Relaxed structures: Pmc21 ScAlN2(010) [wurtzite (10-10)] on Pnma Mg2SiO4(010)

3 cells of ScAlN2(010) on 1 of Mg2SiO4(010), with [001] along [001]; the film is strained by +1.5% and −3.9% in the plane and +1.4% along its normal. The learned potential PET-MAD placed the film on the substrate, for up to three pairs of terminations. DFT then relaxed up to 6 Å on each side of the interface, with the rest of the substrate held and the rest of the film rigid, and the same atoms of each slab alone.

The interface (24 Al, 28 Mg, 48 N, 56 O, 24 Sc and 14 Si atoms), relaxed in r2SCAN+rVV10:
194
Lattice="4.7394 0 0 0 10.1157 0 0 0 57.6" pbc="T T F"
O 1.062 3.768 6.835
Mg 2.086 5.651 6.981
O 1.823 7.704 7.14
O 1.594 0.414 7.942
O 3.362 4.26 8.098
Si 2.214 9.009 8.096
Mg 2.242 2.263 8.231
Si 0.249 4.173 8.162
O 3.809 9.069 8.223
O 0.855 5.669 8.467
Mg 0.11 7.458 8.557
O 0.948 3.333 9.407
Mg 0.117 0.087 9.475
O 1.416 8.575 9.528
O 3.425 1.701 9.843
Mg 2.311 5 9.755
O 3.618 6.706 9.939
Si 2.749 0.947 11.142
O 1.131 0.96 11.128
Mg 0.035 2.769 11.178
O 3.674 4.487 11.18
O 1.244 5.959 11.21
Si 4.374 5.991 11.196
Mg 2.36 7.91 11.168
O 3.479 9.595 11.158
O 3.432 1.654 12.476
O 3.677 6.712 12.476
Mg 0 0 12.663
Mg 2.37 5.058 12.663
O 1.063 3.404 12.85
O 1.307 8.461 12.85
O 1.316 0.549 14.148
Mg 2.41 2.262 14.148
Si 0.347 4.107 14.148
O 3.471 4.131 14.148
O 1.053 5.607 14.148
Mg 4.699 7.32 14.148
Si 2.022 9.165 14.148
O 3.638 9.189 14.148
O 1.063 3.404 15.446
O 1.307 8.461 15.446
Mg 0 0 15.633
Mg 2.37 5.058 15.633
O 3.432 1.654 15.82
O 3.677 6.712 15.82
O 1.101 0.926 17.118
Si 2.717 0.951 17.118
Mg 0.041 2.796 17.118
O 3.686 4.509 17.118
O 1.268 5.984 17.118
Si 4.392 6.009 17.118
Mg 2.329 7.854 17.118
O 3.423 9.567 17.118
O 3.432 1.654 18.416
O 3.677 6.712 18.416
Mg 0 0 18.603
Mg 2.37 5.058 18.603
O 1.063 3.404 18.79
O 1.307 8.461 18.79
O 1.316 0.549 20.089
Mg 2.41 2.262 20.089
Si 0.347 4.107 20.089
O 3.471 4.131 20.089
O 1.053 5.607 20.089
Mg 4.699 7.32 20.089
Si 2.022 9.165 20.089
O 3.638 9.189 20.089
O 1.063 3.404 21.387
O 1.307 8.461 21.387
Mg 0 0 21.574
Mg 2.37 5.058 21.574
O 3.432 1.654 21.761
O 3.677 6.712 21.761
Mg 0.042 2.787 23.029
O 3.682 4.498 23.044
Si 4.387 5.993 23.037
O 1.114 0.942 23.106
Si 2.728 0.933 23.061
O 1.26 5.997 23.078
Mg 2.313 7.895 23.093
O 3.439 9.568 23.059
O 3.663 6.673 24.342
O 3.447 1.652 24.36
Mg 2.38 5.096 24.556
Mg 4.709 0.005 24.707
O 1.089 3.482 24.661
O 1.275 8.521 24.74
Mg 2.307 2.209 25.881
Mg 4.717 7.409 25.851
Si 0.381 4.123 25.987
O 3.507 4.07 25.982
O 3.58 9.028 25.974
Si 1.999 9.102 26.142
O 1.38 0.511 26.242
O 1.008 5.628 26.169
O 1.11 3.299 27.183
O 1.22 8.218 27.288
Mg 2.729 4.688 27.668
Sc 0.672 9.871 28.805
N 3.288 6.42 28.9
Sc 0.771 6.674 28.902
N 3.357 9.93 29.052
Sc 0.636 3.177 29.208
N 3.271 3.276 29.159
Al 2.969 1.443 29.939
Al 2.991 8.278 29.888
N 1.07 1.409 30.052
Al 2.982 4.927 30.142
N 1.082 4.982 30.11
N 1.072 8.243 30.067
N 3.444 8.227 31.721
N 3.444 1.485 31.771
Al 0.6 1.452 31.864
Al 0.611 4.911 31.93
N 3.465 4.898 31.888
Al 0.598 8.245 31.862
N 0.916 3.174 32.801
N 0.918 6.589 32.844
N 0.908 9.909 32.824
Sc 3.091 9.911 32.849
Sc 3.094 3.159 32.884
Sc 3.085 6.602 32.904
Sc 0.723 3.18 34.972
N 3.28 3.183 35.023
Sc 0.723 6.552 34.972
N 3.28 6.555 35.023
Sc 0.723 9.924 34.972
N 3.28 9.926 35.023
Al 2.974 1.492 35.963
Al 2.974 4.864 35.963
Al 2.974 8.236 35.963
N 1.083 1.493 36.076
N 1.083 4.865 36.076
N 1.083 8.237 36.076
N 3.451 1.495 37.764
N 3.451 4.867 37.764
N 3.451 8.239 37.764
Al 0.605 1.493 37.877
Al 0.605 4.864 37.877
Al 0.605 8.236 37.877
N 0.909 3.185 38.818
N 0.909 6.556 38.818
N 0.909 9.928 38.818
Sc 3.094 3.181 38.868
Sc 3.094 6.553 38.868
Sc 3.094 9.925 38.868
Sc 0.723 3.18 40.971
N 3.28 3.183 41.022
Sc 0.723 6.552 40.971
N 3.28 6.555 41.022
Sc 0.723 9.924 40.971
N 3.28 9.926 41.022
Al 2.974 1.492 41.962
Al 2.974 4.864 41.962
Al 2.974 8.236 41.962
N 1.083 1.493 42.075
N 1.083 4.865 42.075
N 1.083 8.237 42.075
N 3.451 1.495 43.763
N 3.451 4.867 43.763
N 3.451 8.239 43.763
Al 0.605 1.493 43.876
Al 0.605 4.864 43.876
Al 0.605 8.236 43.876
N 0.909 3.185 44.817
N 0.909 6.556 44.817
N 0.909 9.928 44.817
Sc 3.094 3.181 44.867
Sc 3.094 6.553 44.867
Sc 3.094 9.925 44.867
Sc 0.727 3.183 46.963
N 3.276 3.184 47.01
Sc 0.727 6.555 46.963
N 3.276 6.556 47.01
Sc 0.727 9.927 46.963
N 3.276 9.928 47.01
Al 2.971 1.498 47.931
Al 2.971 4.87 47.931
Al 2.971 8.242 47.931
N 1.081 1.497 48.047
N 1.081 4.869 48.047
N 1.081 8.241 48.047
N 3.454 1.495 49.744
N 3.454 4.867 49.744
N 3.454 8.239 49.744
Al 0.65 1.495 49.888
Al 0.65 4.867 49.888
Al 0.65 8.239 49.888
N 0.967 3.18 50.754
Sc 3.075 3.181 50.777
N 0.967 6.552 50.754
Sc 3.075 6.553 50.777
N 0.967 9.924 50.754
Sc 3.075 9.925 50.777

The strained slab of Pmc21 ScAlN2(010) [wurtzite (10-10)] alone (24 Al, 48 N and 24 Sc atoms), relaxed in r2SCAN+rVV10:
96
Lattice="4.7394 0 0 0 10.1157 0 0 0 35.84" pbc="T T F"
Sc 0.703 3.183 7.058
N 3.356 3.183 7.092
Sc 0.703 6.555 7.059
N 3.356 6.555 7.092
Sc 0.703 9.927 7.059
N 3.356 9.927 7.092
Al 3.022 1.497 7.949
Al 3.022 4.869 7.949
Al 3.022 8.241 7.949
N 1.092 1.497 8.092
N 1.092 4.869 8.092
N 1.092 8.241 8.092
N 3.459 1.497 9.785
N 3.459 4.869 9.785
N 3.459 8.241 9.785
Al 0.606 1.497 9.907
Al 0.606 4.869 9.907
Al 0.606 8.241 9.907
N 0.921 3.183 10.825
N 0.921 6.555 10.825
N 0.921 9.927 10.825
Sc 3.097 3.183 10.872
Sc 3.097 6.555 10.872
Sc 3.097 9.927 10.872
Sc 0.729 3.181 12.972
N 3.287 3.183 13.023
Sc 0.729 6.553 12.972
N 3.287 6.555 13.023
Sc 0.729 9.925 12.972
N 3.287 9.927 13.023
Al 2.981 1.493 13.963
Al 2.981 4.865 13.963
Al 2.981 8.237 13.963
N 1.09 1.494 14.076
N 1.09 4.866 14.076
N 1.09 8.238 14.076
N 3.458 1.496 15.764
N 3.458 4.868 15.764
N 3.458 8.24 15.764
Al 0.612 1.493 15.877
Al 0.612 4.865 15.877
Al 0.612 8.237 15.877
N 0.915 3.185 16.818
N 0.915 6.557 16.818
N 0.915 9.929 16.818
Sc 3.1 3.182 16.868
Sc 3.1 6.553 16.868
Sc 3.1 9.925 16.868
Sc 0.729 3.181 18.971
N 3.287 3.183 19.022
Sc 0.729 6.553 18.971
N 3.287 6.555 19.022
Sc 0.729 9.925 18.971
N 3.287 9.927 19.022
Al 2.981 1.493 19.962
Al 2.981 4.865 19.962
Al 2.981 8.237 19.962
N 1.09 1.494 20.075
N 1.09 4.866 20.075
N 1.09 8.238 20.075
N 3.458 1.496 21.763
N 3.458 4.868 21.763
N 3.458 8.24 21.763
Al 0.612 1.493 21.876
Al 0.612 4.865 21.876
Al 0.612 8.237 21.876
N 0.915 3.185 22.817
N 0.915 6.557 22.817
N 0.915 9.929 22.817
Sc 3.1 3.182 22.867
Sc 3.1 6.553 22.867
Sc 3.1 9.925 22.867
Sc 0.734 3.184 24.963
N 3.283 3.184 25.01
Sc 0.734 6.556 24.963
N 3.283 6.556 25.01
Sc 0.734 9.928 24.963
N 3.283 9.928 25.01
Al 2.978 1.499 25.931
Al 2.978 4.871 25.931
Al 2.978 8.242 25.931
N 1.087 1.497 26.047
N 1.087 4.869 26.047
N 1.087 8.241 26.047
N 3.461 1.496 27.744
N 3.461 4.868 27.744
N 3.461 8.239 27.744
Al 0.656 1.496 27.889
Al 0.656 4.867 27.889
Al 0.656 8.239 27.889
N 0.974 3.181 28.754
Sc 3.082 3.182 28.777
N 0.974 6.553 28.754
Sc 3.082 6.553 28.777
N 0.974 9.925 28.754
Sc 3.082 9.925 28.777
